Relaxed surfaces of IrSi (Pnma)

Miller indices refer to the conventional cell with roughly a = 5.6 Å, b = 3.2 Å, c = 6.3 Å. A slab's termination, or an adsorbate's site, needn't be the most stable one. Unless it was free, the lattice is the bulk crystal's, which may come from another functional.

A (011) slab with H added as an adsorbate (HIr12Si12), relaxed in RPBE with the first 14 atoms held:
25
Lattice="5.5957 0 0 0 7.1402 0 0 0 21.9858" pbc="T T F"
Si 3.816 0.916 6.171
Si 4.578 4.486 6.171
Ir 0.037 2.427 6.725
Ir 2.761 5.997 6.725
Ir 2.865 2.964 6.951
Ir 5.528 6.534 6.951
Si 1.721 0.886 7.647
Si 1.077 4.456 7.647
Si 4.563 2.826 8.822
Si 3.831 6.396 8.822
Ir 5.571 0.796 9.69
Ir 2.822 4.366 9.69
Ir 2.773 1.26 9.796
Ir 0.025 4.83 9.796
Si 1.013 2.798 10.646
Si 1.771 6.361 10.666
Si 4.571 1.12 11.829
Si 3.908 4.686 11.811
Ir 0.095 6.175 12.56
Ir 2.86 2.644 12.721
Ir 2.869 6.738 12.746
Ir 0.059 3.132 12.849
Si 1.075 1.07 13.343
Si 1.828 4.697 13.333
H 3.98 2.763 13.958

A (011) slab with O added as an adsorbate (Ir12OSi12), relaxed in RPBE with the first 14 atoms held:
25
Lattice="5.5957 0 0 0 7.1402 0 0 0 21.9858" pbc="T T F"
Si 3.816 0.916 6.171
Si 4.578 4.486 6.171
Ir 0.037 2.427 6.725
Ir 2.761 5.997 6.725
Ir 2.865 2.964 6.951
Ir 5.528 6.534 6.951
Si 1.721 0.886 7.647
Si 1.077 4.456 7.647
Si 4.563 2.826 8.822
Si 3.831 6.396 8.822
Ir 5.571 0.796 9.69
Ir 2.822 4.366 9.69
Ir 2.773 1.26 9.796
Ir 0.025 4.83 9.796
Si 1.019 2.801 10.629
Si 1.777 6.386 10.63
Si 4.532 1.335 11.807
Si 3.868 4.908 11.808
Ir 2.695 2.813 12.385
Ir 0.103 6.397 12.423
Ir 5.525 3.418 12.719
Ir 2.861 6.926 12.703
Si 1.8 4.862 13.336
Si 1.081 1.246 13.455
O 0.197 2.16 14.476

A (011) slab with O added as an adsorbate (Ir12OSi12), relaxed in RPBE with the first 14 atoms held:
25
Lattice="5.5957 0 0 0 7.1402 0 0 0 21.9858" pbc="T T F"
Si 3.816 0.916 6.171
Si 4.578 4.486 6.171
Ir 0.037 2.427 6.725
Ir 2.761 5.997 6.725
Ir 2.865 2.964 6.951
Ir 5.528 6.534 6.951
Si 1.721 0.886 7.647
Si 1.077 4.456 7.647
Si 4.563 2.826 8.822
Si 3.831 6.396 8.822
Ir 5.571 0.796 9.69
Ir 2.822 4.366 9.69
Ir 2.773 1.26 9.796
Ir 0.025 4.83 9.796
Si 1.035 2.8 10.626
Si 1.768 6.371 10.687
Si 4.503 1.166 11.831
Si 3.815 4.775 11.884
Ir 2.71 2.67 12.432
Ir 0.079 6.251 12.499
Ir 5.554 3.223 12.66
Ir 2.825 6.773 12.759
Si 1.005 1.173 13.338
Si 1.714 4.717 13.673
O 2.039 4.42 15.177

A (011) slab with O added as an adsorbate (Ir12OSi12), relaxed in RPBE with the first 14 atoms held:
25
Lattice="5.5957 0 0 0 7.1402 0 0 0 21.9858" pbc="T T F"
Si 3.816 0.916 6.171
Si 4.578 4.486 6.171
Ir 0.037 2.427 6.725
Ir 2.761 5.997 6.725
Ir 2.865 2.964 6.951
Ir 5.528 6.534 6.951
Si 1.721 0.886 7.647
Si 1.077 4.456 7.647
Si 4.563 2.826 8.822
Si 3.831 6.396 8.822
Ir 5.571 0.796 9.69
Ir 2.822 4.366 9.69
Ir 2.773 1.26 9.796
Ir 0.025 4.83 9.796
Si 1.772 6.375 10.599
Si 1.038 2.811 10.656
Si 4.514 1.421 11.797
Si 3.875 4.915 11.763
Ir 0.05 6.522 12.392
Ir 2.684 2.9 12.535
Ir 2.813 6.936 12.647
Ir 5.54 3.333 12.688
Si 1.061 1.335 13.378
Si 1.955 4.928 13.553
O 0.412 5.116 14.158
